Relaxed structures from a DFT study of an adlayer of atomic O on Hf/N-terminated HfN(100)

They can include metastable forms and reference structures, such as a clean host or a free molecule. Learned potentials proposed many of the starting structures, and made any amorphous part.

A slab (Hf40N40O), relaxed in rev-vdW-DF2 with the first 40 atoms held:
81
Lattice="10.1277 0 0 0 10.1277 0 0 0 22.5" pbc="T T F"
N 0.01 0 6
Hf 5.074 0 6
N 3.048 1.013 6
Hf 8.112 1.013 6
Hf 1.023 2.026 6
N 6.087 2.026 6
Hf 4.061 3.038 6
N 9.125 3.038 6
N 2.035 4.051 6
Hf 7.099 4.051 6
Hf 0.01 5.064 6
N 5.074 5.064 6
Hf 3.048 6.077 6
N 8.112 6.077 6
N 1.023 7.089 6
Hf 6.087 7.089 6
N 4.061 8.102 6
Hf 9.125 8.102 6
Hf 2.035 9.115 6
N 7.099 9.115 6
Hf 0.01 0 8.265
N 5.074 0 8.265
Hf 3.048 1.013 8.265
N 8.112 1.013 8.265
N 1.023 2.026 8.265
Hf 6.087 2.026 8.265
N 4.061 3.038 8.265
Hf 9.125 3.038 8.265
Hf 2.035 4.051 8.265
N 7.099 4.051 8.265
N 0.01 5.064 8.265
Hf 5.074 5.064 8.265
N 3.048 6.077 8.265
Hf 8.112 6.077 8.265
Hf 1.023 7.089 8.265
N 6.087 7.089 8.265
Hf 4.061 8.102 8.265
N 9.125 8.102 8.265
N 2.035 9.115 8.265
Hf 7.099 9.115 8.265
Hf 5.097 0.001 10.528
Hf 8.128 1.044 10.54
Hf 1.013 2.062 10.508
Hf 4.043 3.053 10.545
Hf 7.117 4.037 10.545
Hf 0.019 5.027 10.508
Hf 3.032 6.045 10.54
Hf 6.063 7.088 10.528
N 4.048 8.096 10.544
Hf 9.112 8.106 10.503
Hf 2.047 9.111 10.503
N 7.111 9.121 10.544
N 0.014 0.001 10.551
N 3.056 1.01 10.554
N 6.082 2.026 10.575
N 9.127 3.044 10.64
N 2.032 4.045 10.64
N 5.077 5.064 10.575
N 8.104 6.08 10.554
N 1.018 7.088 10.551
N 1.084 1.856 12.65
N 10.076 5.234 12.65
Hf 3.072 0.977 12.692
Hf 6.109 2.021 12.731
Hf 5.05 5.069 12.731
Hf 8.087 6.113 12.692
Hf 1.018 7.112 12.687
Hf 4.076 8.105 12.7
Hf 7.083 9.112 12.7
Hf 0.014 10.105 12.687
N 9.12 8.108 12.832
N 2.04 9.109 12.832
N 5.088 0.005 12.864
N 8.145 1.039 12.855
N 4.035 3.038 12.861
N 7.124 4.051 12.861
N 3.014 6.05 12.855
N 6.072 7.084 12.864
Hf 9.242 3.083 12.984
Hf 1.916 4.006 12.984
O 0.516 3.545 14.388

A slab (Hf40N40O), relaxed in rev-vdW-DF2 with the first 40 atoms held:
81
Lattice="10.1277 0 0 0 10.1277 0 0 0 22.5" pbc="T T F"
N 0.01 0 6
Hf 5.074 0 6
N 3.048 1.013 6
Hf 8.112 1.013 6
Hf 1.023 2.026 6
N 6.087 2.026 6
Hf 4.061 3.038 6
N 9.125 3.038 6
N 2.035 4.051 6
Hf 7.099 4.051 6
Hf 0.01 5.064 6
N 5.074 5.064 6
Hf 3.048 6.077 6
N 8.112 6.077 6
N 1.023 7.089 6
Hf 6.087 7.089 6
N 4.061 8.102 6
Hf 9.125 8.102 6
Hf 2.035 9.115 6
N 7.099 9.115 6
Hf 0.01 0 8.265
N 5.074 0 8.265
Hf 3.048 1.013 8.265
N 8.112 1.013 8.265
N 1.023 2.026 8.265
Hf 6.087 2.026 8.265
N 4.061 3.038 8.265
Hf 9.125 3.038 8.265
Hf 2.035 4.051 8.265
N 7.099 4.051 8.265
N 0.01 5.064 8.265
Hf 5.074 5.064 8.265
N 3.048 6.077 8.265
Hf 8.112 6.077 8.265
Hf 1.023 7.089 8.265
N 6.087 7.089 8.265
Hf 4.061 8.102 8.265
N 9.125 8.102 8.265
N 2.035 9.115 8.265
Hf 7.099 9.115 8.265
Hf 8.105 1.014 10.527
Hf 1.022 2.019 10.527
Hf 4.061 3.038 10.528
N 9.125 3.039 10.544
Hf 7.101 4.059 10.527
Hf 0.017 5.062 10.528
Hf 3.07 6.114 10.527
Hf 6.049 7.111 10.527
N 4.061 8.102 10.54
Hf 9.124 8.102 10.527
Hf 2.074 9.094 10.527
Hf 5.053 10.089 10.527
N 3.049 1.009 10.563
N 6.08 2.017 10.567
N 2.042 4.06 10.566
N 5.074 5.067 10.563
N 8.103 6.083 10.566
N 1.026 7.09 10.564
N 7.096 9.115 10.563
N 0.019 10.121 10.566
Hf 0.002 0.007 12.71
Hf 3.044 1.02 12.712
Hf 6.094 2.034 12.71
Hf 9.126 3.038 12.707
Hf 2.028 4.041 12.71
Hf 5.078 5.058 12.712
Hf 8.121 6.069 12.71
Hf 1.017 7.085 12.712
Hf 7.105 9.12 12.712
N 5.083 0.014 12.796
N 4.062 3.038 12.848
N 3.039 6.063 12.796
N 6.101 7.081 12.797
N 9.125 8.103 12.847
N 2.021 9.123 12.796
N 8.103 1.012 12.855
N 1.023 2.016 12.855
N 7.099 4.06 12.854
N 0.019 5.064 12.855
Hf 4.061 8.103 13.288
O 4.061 8.103 15.089

A slab (Hf40N40O4), relaxed in rev-vdW-DF2 with the first 40 atoms held:
84
Lattice="10.1277 0 0 0 10.1277 0 0 0 22.5" pbc="T T F"
N 0.01 0 6
Hf 5.074 0 6
N 3.048 1.013 6
Hf 8.112 1.013 6
Hf 1.023 2.026 6
N 6.087 2.026 6
Hf 4.061 3.038 6
N 9.125 3.038 6
N 2.035 4.051 6
Hf 7.099 4.051 6
Hf 0.01 5.064 6
N 5.074 5.064 6
Hf 3.048 6.077 6
N 8.112 6.077 6
N 1.023 7.089 6
Hf 6.087 7.089 6
N 4.061 8.102 6
Hf 9.125 8.102 6
Hf 2.035 9.115 6
N 7.099 9.115 6
Hf 0.01 0 8.265
N 5.074 0 8.265
Hf 3.048 1.013 8.265
N 8.112 1.013 8.265
N 1.023 2.026 8.265
Hf 6.087 2.026 8.265
N 4.061 3.038 8.265
Hf 9.125 3.038 8.265
Hf 2.035 4.051 8.265
N 7.099 4.051 8.265
N 0.01 5.064 8.265
Hf 5.074 5.064 8.265
N 3.048 6.077 8.265
Hf 8.112 6.077 8.265
Hf 1.023 7.089 8.265
N 6.087 7.089 8.265
Hf 4.061 8.102 8.265
N 9.125 8.102 8.265
N 2.035 9.115 8.265
Hf 7.099 9.115 8.265
Hf 3.048 6.077 10.445
Hf 5.095 0 10.525
Hf 1.002 2.026 10.525
Hf 4.052 2.946 10.485
Hf 7.099 4.03 10.525
Hf 10.045 5.073 10.485
Hf 6.18 7.08 10.485
Hf 9.125 8.123 10.525
Hf 2.045 9.208 10.485
N 3.048 1.013 10.642
Hf 8.112 1.013 10.578
N 2.017 4.069 10.556
N 5.056 5.045 10.556
N 8.112 6.077 10.642
N 1.04 7.108 10.556
N 4.08 8.085 10.556
N 0.016 0.025 10.674
N 6.08 2 10.674
N 9.1 3.045 10.674
N 7.125 9.109 10.674
Hf 2.016 4.086 12.644
Hf 5.039 5.044 12.644
Hf 1.058 7.109 12.644
Hf 4.081 8.067 12.644
N 0.952 2.215 12.701
N 3.964 3.12 12.661
N 6.91 3.98 12.701
N 0.092 5.161 12.661
N 6.005 6.993 12.661
N 9.314 8.173 12.701
N 2.132 9.033 12.661
N 5.145 9.939 12.701
N 3.049 6.077 12.783
Hf 0.164 0.104 13.03
N 8.112 1.013 12.95
Hf 5.933 1.922 13.03
Hf 9.021 3.192 13.031
Hf 7.203 8.961 13.03
Hf 3.048 1.013 13.365
Hf 8.112 6.077 13.365
O 1.477 0.501 14.512
O 4.619 1.525 14.512
O 8.624 4.505 14.512
O 7.601 7.647 14.512

A slab (Hf40N40O4), relaxed in rev-vdW-DF2 with the first 40 atoms held:
84
Lattice="10.1277 0 0 0 10.1277 0 0 0 22.5" pbc="T T F"
N 0.01 0 6
Hf 5.074 0 6
N 3.048 1.013 6
Hf 8.112 1.013 6
Hf 1.023 2.026 6
N 6.087 2.026 6
Hf 4.061 3.038 6
N 9.125 3.038 6
N 2.035 4.051 6
Hf 7.099 4.051 6
Hf 0.01 5.064 6
N 5.074 5.064 6
Hf 3.048 6.077 6
N 8.112 6.077 6
N 1.023 7.089 6
Hf 6.087 7.089 6
N 4.061 8.102 6
Hf 9.125 8.102 6
Hf 2.035 9.115 6
N 7.099 9.115 6
Hf 0.01 0 8.265
N 5.074 0 8.265
Hf 3.048 1.013 8.265
N 8.112 1.013 8.265
N 1.023 2.026 8.265
Hf 6.087 2.026 8.265
N 4.061 3.038 8.265
Hf 9.125 3.038 8.265
Hf 2.035 4.051 8.265
N 7.099 4.051 8.265
N 0.01 5.064 8.265
Hf 5.074 5.064 8.265
N 3.048 6.077 8.265
Hf 8.112 6.077 8.265
Hf 1.023 7.089 8.265
N 6.087 7.089 8.265
Hf 4.061 8.102 8.265
N 9.125 8.102 8.265
N 2.035 9.115 8.265
Hf 7.099 9.115 8.265
Hf 5.098 0.059 10.523
Hf 8.118 1.101 10.51
N 9.124 3.05 10.54
N 2.041 4.038 10.548
Hf 0.012 4.992 10.538
N 5.043 5.066 10.472
Hf 3.053 5.982 10.541
Hf 6.042 7.017 10.49
Hf 9.118 8.072 10.477
Hf 2.045 9.108 10.505
N 0.002 0.008 10.555
N 3.049 1.034 10.605
Hf 1.018 2.097 10.552
Hf 4.091 3.089 10.638
Hf 7.08 4.064 10.565
N 8.105 6.085 10.605
N 1.024 7.057 10.565
N 4.064 8.085 10.562
N 7.093 9.102 10.556
N 6.103 2.046 10.661
N 8.129 0.814 12.632
N 6.803 4.278 12.635
Hf 3.08 0.965 12.722
Hf 1.033 7.127 12.669
N 6.016 7.178 12.71
Hf 4.017 8.126 12.668
Hf 7.065 9.112 12.665
Hf 0.001 10.056 12.65
N 1.016 1.847 12.75
N 4.07 2.868 12.824
N 10.068 5.14 12.757
N 3.013 6.158 12.812
N 9.101 8.091 12.793
N 2.044 9.101 12.844
N 5.127 10.114 12.83
Hf 8.219 6.136 12.883
Hf 6.554 2.211 13.085
Hf 9.848 3.238 13.684
Hf 2.817 4.266 13.792
Hf 5.694 5.456 13.919
O 8.009 2.699 14.397
O 7.384 5.957 14.726
O 1.193 3.706 14.861
O 4.191 4.747 15.057

A slab (Hf40N40O4), relaxed in rev-vdW-DF2 with the first 40 atoms held:
84
Lattice="10.1277 0 0 0 10.1277 0 0 0 22.5" pbc="T T F"
N 0.01 0 6
Hf 5.074 0 6
N 3.048 1.013 6
Hf 8.112 1.013 6
Hf 1.023 2.026 6
N 6.087 2.026 6
Hf 4.061 3.038 6
N 9.125 3.038 6
N 2.035 4.051 6
Hf 7.099 4.051 6
Hf 0.01 5.064 6
N 5.074 5.064 6
Hf 3.048 6.077 6
N 8.112 6.077 6
N 1.023 7.089 6
Hf 6.087 7.089 6
N 4.061 8.102 6
Hf 9.125 8.102 6
Hf 2.035 9.115 6
N 7.099 9.115 6
Hf 0.01 0 8.265
N 5.074 0 8.265
Hf 3.048 1.013 8.265
N 8.112 1.013 8.265
N 1.023 2.026 8.265
Hf 6.087 2.026 8.265
N 4.061 3.038 8.265
Hf 9.125 3.038 8.265
Hf 2.035 4.051 8.265
N 7.099 4.051 8.265
N 0.01 5.064 8.265
Hf 5.074 5.064 8.265
N 3.048 6.077 8.265
Hf 8.112 6.077 8.265
Hf 1.023 7.089 8.265
N 6.087 7.089 8.265
Hf 4.061 8.102 8.265
N 9.125 8.102 8.265
N 2.035 9.115 8.265
Hf 7.099 9.115 8.265
Hf 5.06 0.06 10.472
Hf 8.152 0.995 10.524
Hf 4.024 3.05 10.516
Hf 7.114 3.971 10.504
Hf 0.022 5.052 10.531
Hf 2.966 6.102 10.482
Hf 6.112 7.066 10.451
Hf 9.214 8.103 10.52
N 0.013 0.002 10.649
N 3.058 1.026 10.636
Hf 1.031 2.018 10.587
N 6.077 2.025 10.635
N 2.017 4.078 10.631
N 5.075 5.068 10.559
N 8.109 6.048 10.58
N 1.027 7.094 10.626
N 4.072 8.11 10.558
Hf 1.991 9.142 10.552
N 7.116 9.089 10.562
N 9.129 3.005 10.665
N 3.166 6.167 12.638
Hf 4.098 8.104 12.65
N 5.15 9.961 12.613
N 7.983 0.907 12.688
N 1.195 2.091 12.747
N 3.958 3.289 12.67
N 9.976 4.967 12.694
Hf 5.096 5.074 12.655
Hf 8.098 6.008 12.681
N 9.05 8.013 12.733
Hf 7.102 9.069 12.654
N 6.1 7.076 12.791
N 2.179 9.168 12.762
N 7.091 3.979 12.874
Hf 3.175 1.12 12.954
Hf 5.963 1.982 12.958
Hf 9.094 2.891 13.025
Hf 1.982 4.293 13.025
Hf 0.025 0.067 13.432
Hf 0.993 7.239 13.439
O 4.588 1.537 14.349
O 9.564 1.635 14.532
O 1.543 5.614 14.498
O 0.494 8.707 14.69

A slab (Hf40N40O6), relaxed in rev-vdW-DF2 with the first 40 atoms held:
86
Lattice="10.1277 0 0 0 10.1277 0 0 0 22.5" pbc="T T F"
N 0.01 0 6
Hf 5.074 0 6
N 3.048 1.013 6
Hf 8.112 1.013 6
Hf 1.023 2.026 6
N 6.087 2.026 6
Hf 4.061 3.038 6
N 9.125 3.038 6
N 2.035 4.051 6
Hf 7.099 4.051 6
Hf 0.01 5.064 6
N 5.074 5.064 6
Hf 3.048 6.077 6
N 8.112 6.077 6
N 1.023 7.089 6
Hf 6.087 7.089 6
N 4.061 8.102 6
Hf 9.125 8.102 6
Hf 2.035 9.115 6
N 7.099 9.115 6
Hf 0.01 0 8.265
N 5.074 0 8.265
Hf 3.048 1.013 8.265
N 8.112 1.013 8.265
N 1.023 2.026 8.265
Hf 6.087 2.026 8.265
N 4.061 3.038 8.265
Hf 9.125 3.038 8.265
Hf 2.035 4.051 8.265
N 7.099 4.051 8.265
N 0.01 5.064 8.265
Hf 5.074 5.064 8.265
N 3.048 6.077 8.265
Hf 8.112 6.077 8.265
Hf 1.023 7.089 8.265
N 6.087 7.089 8.265
Hf 4.061 8.102 8.265
N 9.125 8.102 8.265
N 2.035 9.115 8.265
Hf 7.099 9.115 8.265
N 6.081 2.033 10.544
Hf 1.007 2.058 10.527
Hf 7.058 3.99 10.518
N 2.038 4.061 10.475
Hf 0.067 5.053 10.492
Hf 3.046 6.045 10.528
Hf 6.086 7.143 10.52
Hf 2.053 9.096 10.531
N 7.094 9.116 10.538
Hf 5.111 0.046 10.552
N 3.025 1.011 10.642
Hf 8.07 0.96 10.594
Hf 4.017 3.028 10.593
N 9.089 3.033 10.581
N 5.063 5.045 10.623
N 8.117 6.082 10.619
N 1.036 7.08 10.606
N 4.084 8.12 10.602
Hf 9.129 8.148 10.55
N 0.008 10.121 10.689
N 0.952 2.224 12.572
N 10.095 5.084 12.621
N 4.974 0.136 12.692
N 3.971 2.951 12.734
N 7.165 4.065 12.701
N 3.179 6.193 12.688
Hf 8.097 6.172 12.7
N 6.104 6.924 12.664
N 2.116 8.939 12.662
N 8.216 1 12.833
N 9.265 8.041 12.84
Hf 2.864 1.073 12.934
Hf 9.052 2.962 12.878
Hf 4.966 5.131 12.923
Hf 4.14 8.141 12.948
Hf 1.117 7.018 12.986
Hf 0.093 10.11 12.988
Hf 5.872 2.526 13.657
Hf 6.539 9.696 13.892
Hf 1.284 4.168 13.99
O 1.501 0.561 14.341
O 5.334 4.128 14.632
O 5.19 8.458 14.617
O 9.821 3.401 14.711
O 1.347 6.004 14.691
O 6.291 1.116 14.999

A slab (Hf40N40O6), relaxed in rev-vdW-DF2 with the first 40 atoms held:
86
Lattice="10.1277 0 0 0 10.1277 0 0 0 22.5" pbc="T T F"
N 0.01 0 6
Hf 5.074 0 6
N 3.048 1.013 6
Hf 8.112 1.013 6
Hf 1.023 2.026 6
N 6.087 2.026 6
Hf 4.061 3.038 6
N 9.125 3.038 6
N 2.035 4.051 6
Hf 7.099 4.051 6
Hf 0.01 5.064 6
N 5.074 5.064 6
Hf 3.048 6.077 6
N 8.112 6.077 6
N 1.023 7.089 6
Hf 6.087 7.089 6
N 4.061 8.102 6
Hf 9.125 8.102 6
Hf 2.035 9.115 6
N 7.099 9.115 6
Hf 0.01 0 8.265
N 5.074 0 8.265
Hf 3.048 1.013 8.265
N 8.112 1.013 8.265
N 1.023 2.026 8.265
Hf 6.087 2.026 8.265
N 4.061 3.038 8.265
Hf 9.125 3.038 8.265
Hf 2.035 4.051 8.265
N 7.099 4.051 8.265
N 0.01 5.064 8.265
Hf 5.074 5.064 8.265
N 3.048 6.077 8.265
Hf 8.112 6.077 8.265
Hf 1.023 7.089 8.265
N 6.087 7.089 8.265
Hf 4.061 8.102 8.265
N 9.125 8.102 8.265
N 2.035 9.115 8.265
Hf 7.099 9.115 8.265
Hf 5.104 0.046 10.494
Hf 8.144 1.075 10.512
N 6.089 2.028 10.525
N 9.137 3.044 10.521
N 5.068 5.058 10.533
Hf 6.014 7.027 10.523
Hf 9.167 8.158 10.49
Hf 2.029 9.088 10.505
N 0.032 10.124 10.529
N 3.062 1.02 10.589
Hf 0.966 2.003 10.567
Hf 4.1 3.102 10.571
Hf 7.084 3.981 10.573
Hf 0.004 5.038 10.556
Hf 3.047 6.051 10.589
N 8.094 6.078 10.616
N 1.016 7.092 10.627
N 4.06 8.082 10.586
N 7.098 9.126 10.571
N 2.007 4.045 10.65
N 8.319 0.789 12.639
N 9.011 8.108 12.646
N 2.134 9.168 12.646
Hf 3.13 0.977 12.676
N 1.148 1.929 12.747
N 10.126 5.24 12.744
Hf 8.046 6.092 12.7
N 6.179 7.238 12.693
Hf 7.067 9.187 12.663
N 5.035 10.006 12.697
N 3.862 2.981 12.754
N 7.291 4.101 12.753
N 2.943 6.114 12.848
Hf 1.818 3.969 13.009
Hf 0.915 7.213 12.987
Hf 4.127 8.1 12.951
Hf 0.109 10.049 13.466
Hf 8.517 2.38 13.808
Hf 5.621 3.497 13.762
O 0.574 8.349 14.551
O 6.785 2.238 14.709
O 9.69 1.195 14.876
O 1.993 4.491 14.919
Hf 3.448 5.846 14.889
O 3.883 7.763 14.886
O 5.129 4.905 15.011

A slab (Hf40N40O6), relaxed in rev-vdW-DF2 with the first 40 atoms held:
86
Lattice="10.1277 0 0 0 10.1277 0 0 0 22.5" pbc="T T F"
N 0.01 0 6
Hf 5.074 0 6
N 3.048 1.013 6
Hf 8.112 1.013 6
Hf 1.023 2.026 6
N 6.087 2.026 6
Hf 4.061 3.038 6
N 9.125 3.038 6
N 2.035 4.051 6
Hf 7.099 4.051 6
Hf 0.01 5.064 6
N 5.074 5.064 6
Hf 3.048 6.077 6
N 8.112 6.077 6
N 1.023 7.089 6
Hf 6.087 7.089 6
N 4.061 8.102 6
Hf 9.125 8.102 6
Hf 2.035 9.115 6
N 7.099 9.115 6
Hf 0.01 0 8.265
N 5.074 0 8.265
Hf 3.048 1.013 8.265
N 8.112 1.013 8.265
N 1.023 2.026 8.265
Hf 6.087 2.026 8.265
N 4.061 3.038 8.265
Hf 9.125 3.038 8.265
Hf 2.035 4.051 8.265
N 7.099 4.051 8.265
N 0.01 5.064 8.265
Hf 5.074 5.064 8.265
N 3.048 6.077 8.265
Hf 8.112 6.077 8.265
Hf 1.023 7.089 8.265
N 6.087 7.089 8.265
Hf 4.061 8.102 8.265
N 9.125 8.102 8.265
N 2.035 9.115 8.265
Hf 7.099 9.115 8.265
Hf 5.078 0.007 10.522
N 3.011 1.02 10.537
Hf 4.014 2.983 10.509
Hf 7.123 4.014 10.508
Hf 10.091 5.079 10.501
Hf 3.032 6.101 10.483
N 8.111 6.074 10.509
Hf 6.18 7.131 10.507
Hf 2.052 9.144 10.546
Hf 8.086 0.948 10.622
Hf 1.022 2.037 10.555
N 6.072 2.015 10.648
N 9.102 3.003 10.634
N 2.024 4.071 10.623
N 5.084 5.06 10.561
N 1.025 7.099 10.639
N 4.092 8.102 10.583
N 7.113 9.108 10.555
N 0.021 0.003 10.722
Hf 9.122 8.099 10.669
N 4.844 0.102 12.56
Hf 5.077 5.044 12.631
N 9.996 5.051 12.552
N 3.255 6.158 12.609
N 1.005 2.201 12.739
N 3.953 3.16 12.698
N 6.961 3.973 12.695
N 6.211 6.934 12.662
N 2.131 8.97 12.717
N 8.107 1.038 12.918
Hf 1.977 4.201 12.937
N 9.321 8.14 12.861
Hf 4.147 8.166 12.906
Hf 9.092 2.963 12.977
Hf 1.09 7.001 12.954
Hf 5.914 1.871 13.083
Hf 0.182 10.112 13.078
Hf 3.057 1.082 13.513
Hf 8.211 5.62 13.6
Hf 7.059 8.41 13.849
O 1.538 5.601 14.328
O 1.431 0.447 14.566
O 4.659 1.627 14.611
O 8.703 4.018 14.62
O 5.219 8.508 14.553
O 7.798 7.037 14.956

A slab (Hf40N40O7), relaxed in rev-vdW-DF2 with the first 40 atoms held:
87
Lattice="10.1277 0 0 0 10.1277 0 0 0 22.5" pbc="T T F"
N 0.01 0 6
Hf 5.074 0 6
N 3.048 1.013 6
Hf 8.112 1.013 6
Hf 1.023 2.026 6
N 6.087 2.026 6
Hf 4.061 3.038 6
N 9.125 3.038 6
N 2.035 4.051 6
Hf 7.099 4.051 6
Hf 0.01 5.064 6
N 5.074 5.064 6
Hf 3.048 6.077 6
N 8.112 6.077 6
N 1.023 7.089 6
Hf 6.087 7.089 6
N 4.061 8.102 6
Hf 9.125 8.102 6
Hf 2.035 9.115 6
N 7.099 9.115 6
Hf 0.01 0 8.265
N 5.074 0 8.265
Hf 3.048 1.013 8.265
N 8.112 1.013 8.265
N 1.023 2.026 8.265
Hf 6.087 2.026 8.265
N 4.061 3.038 8.265
Hf 9.125 3.038 8.265
Hf 2.035 4.051 8.265
N 7.099 4.051 8.265
N 0.01 5.064 8.265
Hf 5.074 5.064 8.265
N 3.048 6.077 8.265
Hf 8.112 6.077 8.265
Hf 1.023 7.089 8.265
N 6.087 7.089 8.265
Hf 4.061 8.102 8.265
N 9.125 8.102 8.265
N 2.035 9.115 8.265
Hf 7.099 9.115 8.265
Hf 0.978 2.009 10.537
N 6.108 2.045 10.5
N 9.114 3.038 10.503
Hf 10.083 5.073 10.51
N 8.112 6.073 10.496
Hf 6.106 7.06 10.538
N 4.035 8.094 10.544
Hf 2.039 9.105 10.533
Hf 5.074 10.114 10.545
N 0.009 0.01 10.602
N 3.057 1.012 10.575
Hf 8.074 1.053 10.614
Hf 4.159 3.01 10.554
N 2.058 4.044 10.631
N 5.099 5.037 10.631
Hf 3.049 6.133 10.561
N 1.021 7.114 10.639
Hf 9.107 8.108 10.624
N 7.083 9.102 10.636
Hf 7.179 4.04 10.838
N 0.189 5.094 12.601
N 5.905 7.093 12.602
N 4.924 9.994 12.588
N 8.066 0.861 12.677
N 1.182 1.99 12.659
Hf 1.974 3.988 12.706
N 9.128 8.295 12.71
N 4.059 3.054 12.753
N 3.02 6.106 12.806
Hf 3.06 0.958 12.926
N 7.12 4.263 12.884
N 2.029 9.119 12.864
Hf 10.092 0.091 13.037
Hf 5.136 5.129 12.986
Hf 0.951 7.129 13.043
Hf 6.973 9.061 13.042
Hf 4.222 8.159 13.305
Hf 8.796 5.298 13.916
Hf 8.225 2.083 14.384
O 5.718 8.626 14.562
O 10.08 6.677 14.668
O 9.579 0.723 14.829
Hf 4.805 2.667 14.751
O 3.331 1.394 14.854
O 4.838 4.626 14.905
O 9.134 3.764 14.975
O 6.503 1.83 15.229

A slab (Hf40N40O7), relaxed in rev-vdW-DF2 with the first 40 atoms held:
87
Lattice="10.1277 0 0 0 10.1277 0 0 0 22.5" pbc="T T F"
N 0.01 0 6
Hf 5.074 0 6
N 3.048 1.013 6
Hf 8.112 1.013 6
Hf 1.023 2.026 6
N 6.087 2.026 6
Hf 4.061 3.038 6
N 9.125 3.038 6
N 2.035 4.051 6
Hf 7.099 4.051 6
Hf 0.01 5.064 6
N 5.074 5.064 6
Hf 3.048 6.077 6
N 8.112 6.077 6
N 1.023 7.089 6
Hf 6.087 7.089 6
N 4.061 8.102 6
Hf 9.125 8.102 6
Hf 2.035 9.115 6
N 7.099 9.115 6
Hf 0.01 0 8.265
N 5.074 0 8.265
Hf 3.048 1.013 8.265
N 8.112 1.013 8.265
N 1.023 2.026 8.265
Hf 6.087 2.026 8.265
N 4.061 3.038 8.265
Hf 9.125 3.038 8.265
Hf 2.035 4.051 8.265
N 7.099 4.051 8.265
N 0.01 5.064 8.265
Hf 5.074 5.064 8.265
N 3.048 6.077 8.265
Hf 8.112 6.077 8.265
Hf 1.023 7.089 8.265
N 6.087 7.089 8.265
Hf 4.061 8.102 8.265
N 9.125 8.102 8.265
N 2.035 9.115 8.265
Hf 7.099 9.115 8.265
Hf 8.056 1.058 10.502
N 6.089 2.024 10.499
Hf 1.092 2.074 10.52
Hf 4.134 3.046 10.531
Hf 10.124 5.045 10.508
N 5.075 5.067 10.502
N 4.046 8.081 10.504
Hf 9.038 8.062 10.503
Hf 2.086 9.112 10.493
Hf 5.07 10.12 10.546
N 0.007 0.009 10.614
N 3.06 1.012 10.632
N 9.169 3.028 10.597
Hf 7.08 4.051 10.617
Hf 3.096 6.074 10.575
N 8.085 6.067 10.628
N 0.996 7.088 10.608
Hf 6.033 7.06 10.605
N 7.083 9.115 10.619
N 2.068 4.069 10.675
N 8.181 1.006 12.634
N 7.324 3.946 12.642
N 4.988 9.927 12.583
Hf 0.02 0.006 12.685
N 4.008 3.081 12.677
Hf 0.907 7.093 12.689
N 1.885 9.069 12.668
N 1.096 2.006 12.809
N 2.952 6.236 12.756
N 6.056 7.147 12.767
N 9.078 8.142 12.82
N 0.034 5.081 12.871
Hf 3.216 1.065 13.033
Hf 9.268 3.088 12.959
Hf 7.012 9.144 12.956
Hf 2.193 4.199 13.123
Hf 7.754 5.9 13.225
Hf 3.824 8.421 13.547
O 4.804 2.442 13.745
Hf 6.852 1.874 14.061
Hf 4.727 5.648 14.264
O 3.293 10.023 14.609
O 6.809 0.001 14.67
O 8.493 2.683 14.754
O 3.154 4.458 14.783
O 6.675 5.469 14.79
O 4.252 7.274 15.111

A slab (Hf40N40O7), relaxed in rev-vdW-DF2 with the first 40 atoms held:
87
Lattice="10.1277 0 0 0 10.1277 0 0 0 22.5" pbc="T T F"
N 0.01 0 6
Hf 5.074 0 6
N 3.048 1.013 6
Hf 8.112 1.013 6
Hf 1.023 2.026 6
N 6.087 2.026 6
Hf 4.061 3.038 6
N 9.125 3.038 6
N 2.035 4.051 6
Hf 7.099 4.051 6
Hf 0.01 5.064 6
N 5.074 5.064 6
Hf 3.048 6.077 6
N 8.112 6.077 6
N 1.023 7.089 6
Hf 6.087 7.089 6
N 4.061 8.102 6
Hf 9.125 8.102 6
Hf 2.035 9.115 6
N 7.099 9.115 6
Hf 0.01 0 8.265
N 5.074 0 8.265
Hf 3.048 1.013 8.265
N 8.112 1.013 8.265
N 1.023 2.026 8.265
Hf 6.087 2.026 8.265
N 4.061 3.038 8.265
Hf 9.125 3.038 8.265
Hf 2.035 4.051 8.265
N 7.099 4.051 8.265
N 0.01 5.064 8.265
Hf 5.074 5.064 8.265
N 3.048 6.077 8.265
Hf 8.112 6.077 8.265
Hf 1.023 7.089 8.265
N 6.087 7.089 8.265
Hf 4.061 8.102 8.265
N 9.125 8.102 8.265
N 2.035 9.115 8.265
Hf 7.099 9.115 8.265
N 0.023 0 10.493
Hf 1.003 2.024 10.538
Hf 4.002 3.065 10.498
Hf 7.177 4.047 10.511
Hf 3.009 6.161 10.545
N 1.02 7.103 10.508
Hf 6.105 7.143 10.532
N 4.042 8.121 10.492
N 3.046 1.013 10.615
Hf 8.135 0.951 10.574
N 6.057 2.033 10.62
N 9.125 3.001 10.6
N 2.035 4.09 10.569
Hf 0.025 5.048 10.638
N 5.09 5.072 10.601
N 8.152 6.061 10.625
Hf 9.165 8.112 10.636
N 7.084 9.107 10.563
Hf 5.035 10.053 10.618
Hf 2.013 9.104 10.756
N 7.902 1.046 12.64
N 1.191 2.238 12.645
N 3.14 6.019 12.621
N 6.185 6.962 12.605
Hf 6.096 2.059 12.719
N 4.067 3.128 12.73
Hf 5.096 5.169 12.693
N 9.065 8.262 12.663
N 5.018 0.075 12.803
N 7.069 4.027 12.846
N 10.034 4.804 12.759
N 2.014 9.299 12.818
Hf 2.968 1.165 12.959
Hf 1.976 4.274 13.083
Hf 8.219 5.995 13.058
Hf 9.296 2.57 13.166
Hf 7.133 8.744 13.371
Hf 0.197 9.511 13.801
Hf 2.31 7.114 14.312
O 9.76 1.22 14.524
O 7.804 7.139 14.55
O 1.978 5.213 14.814
Hf 4.617 9.63 14.837
O 3.367 1.008 14.903
O 0.787 8.173 15.044
O 3.912 7.822 15.128
O 6.538 9.658 15.066
